Relaxed structures: Im-3m Na(110) on P63/mmc MoS2(0001)

8 cells of Na(110) on 11 of MoS2(0001), with [001] along [5-4-10]; the film is strained by +1.7% and −4.6% in the plane and +0.8% along its normal. The learned potential PET-MAD placed the film on the substrate, for up to three pairs of terminations. DFT then relaxed up to 6 Å on each side of the interface, with the rest of the substrate held and the rest of the film rigid, and the same atoms of each slab alone.

The strained slab of Im-3m Na(110) alone (Na32), relaxed in r2SCAN+rVV10:
32
Lattice="-1.5874 8.2483 0 -11.1117 -2.7494 0 0 0 22.4" pbc="T T F"
Na -7.45 -0.242 6.78
Na -10.625 1.133 6.78
Na -1.894 1.133 6.78
Na -5.069 2.508 6.78
Na -8.244 3.883 6.78
Na -11.419 5.257 6.78
Na -2.688 5.257 6.78
Na -5.863 6.632 6.78
Na -10.232 -0.931 9.695
Na -4.677 0.443 9.695
Na -7.851 1.818 9.695
Na -11.026 3.193 9.695
Na -2.295 3.193 9.695
Na -5.47 4.568 9.695
Na -8.645 5.942 9.695
Na -3.089 7.317 9.695
Na -7.455 -0.246 12.642
Na -10.629 1.129 12.642
Na -1.899 1.129 12.642
Na -5.074 2.503 12.642
Na -8.248 3.878 12.642
Na -11.423 5.253 12.642
Na -2.693 5.253 12.642
Na -5.867 6.627 12.642
Na -10.232 -0.929 15.62
Na -4.677 0.445 15.62
Na -7.851 1.82 15.62
Na -11.026 3.195 15.62
Na -2.295 3.195 15.62
Na -5.47 4.569 15.62
Na -8.645 5.944 15.62
Na -3.089 7.319 15.62
